Relaxed crystal structures

ScGeB (I41md), relaxed in r2SCAN:
{"group": "I4_1md", "cell": {"a": 3.66, "c": 12.262}, "sites": [["Sc", "4a", 0, 0, 0], ["B", "4a", 0, 0, 0.4147], ["Ge", "4a", 0, 0, 0.5814]]}

ScGeB (Cmcm), relaxed in r2SCAN:
{"group": "Cmcm", "cell": {"a": 3.598, "b": 15.027, "c": 3.166}, "sites": [["Sc", "4c", 0, 0.4087, 0.25], ["Ge", "4c", 0, 0.2002, 0.25], ["B", "4c", 0, 0.021, 0.25]]}

ScAlGe (P4/nmm), relaxed in r2SCAN:
{"group": "P4/nmm", "origin": 2, "cell": {"a": 3.874, "c": 7.154}, "sites": [["Al", "2a", 0.75, 0.25, 0], ["Ge", "2c", 0.25, 0.25, 0.2777], ["Sc", "2c", 0.25, 0.25, 0.6636]]}

LaGeB (I41md), relaxed in r2SCAN:
{"group": "I4_1md", "cell": {"a": 4.164, "c": 12.93}, "sites": [["La", "4a", 0, 0, 0], ["B", "4a", 0, 0, 0.4119], ["Ge", "4a", 0, 0, 0.5753]]}

LaGeB (I41md), relaxed in PBEsol:
{"group": "I4_1md", "cell": {"a": 4.089, "c": 12.861}, "sites": [["La", "4a", 0, 0, 0], ["B", "4a", 0, 0, 0.4122], ["Ge", "4a", 0, 0, 0.5769]]}

LuGaGe (Cmcm), relaxed in r2SCAN:
{"group": "Cmcm", "cell": {"a": 4.039, "b": 10.189, "c": 5.67}, "sites": [["Lu", "4c", 0, 0.3219, 0.25], ["Ga", "4a", 0, 0, 0], ["Ge", "4c", 0, 0.6183, 0.25]]}
